Computed properties of Ba2BiSb3O8 (Cm)

This crystal was built from BaBi2O4 (C2/m; itself a constructed crystal) by replacing 75% of the Bi by Sb in an ordered pattern.

rev-vdW-DF2: plane-wave DFT (VASP), gave the structure
HSE06+D3(BJ): hybrid DFT (VASP), at the rev-vdW-DF2 geometry
MACE-MPA-0+D3(BJ): machine-learned potential, relaxed for itself

Computing times, on virtual CPUs of a shared Intel Xeon server
Method | k-points | One run
rev-vdW-DF2 (VASP) | 5×4×5 | 3.2 min on 6 CPUs
r2SCAN+D3(BJ) (VASP) | 5×4×5 | 4.1 min on 6 CPUs
HSE06+D3(BJ) (VASP) | 3×2×3 | 4.9 min on 16 CPUs
MACE-MPA-0+D3(BJ) | n/a | under 1 s on 1 CPU
One run is the wall time to compute the 14-atom cell from scratch, at fixed geometry with those k-points, plus any analysis of its bands, orbitals and charges, which differs between methods.

Spin-orbit coupling is left out of the properties listed below, though the crystal holds Bi and Sb.

Property | Method and value
Band gap (eV) | rev-vdW-DF2 gives 2.84, HSE06+D3(BJ) gives 3.98
Formation energy (eV/atom) | rev-vdW-DF2 gives −1.978, MACE-MPA-0+D3(BJ) gives −2.009
Volume per atom (Å³) | rev-vdW-DF2 gives 20.42, MACE-MPA-0+D3(BJ) gives 20.88
Harmonic-mean electron mass (m_e) | rev-vdW-DF2 gives 2.077

In rev-vdW-DF2 the gap is indirect; the valence edge is mainly O p.

At 0 K, MACE-MPA-0+D3(BJ) finds almost no stiffness against one strain.

data_Ba2BiSb3O8
_symmetry_space_group_name_H-M 'Cm'
_symmetry_Int_Tables_number 8
_cell_length_a 19.754
_cell_length_b 4.318
_cell_length_c 6.782
_cell_angle_alpha 90
_cell_angle_beta 98.71
_cell_angle_gamma 90
loop_
_atom_site_label
_atom_site_fract_x
_atom_site_fract_y
_atom_site_fract_z
O1 0.0923 0 0.1607
O2 0.9063 0 0.8294
O3 0.1894 0 0.8677
O4 0.8131 0 0.1402
O5 0.3195 0 0.6229
O6 0.6821 0 0.3899
O7 0.4101 0 0.0403
O8 0.5911 0 0.9464
Ba1 0.2461 0 0.2563
Ba2 0.7528 0 0.7517
Sb1 0.0907 0 0.8587
Sb2 0.9106 0 0.1332
Sb3 0.4155 0 0.7393
Bi1 0.5806 0 0.2633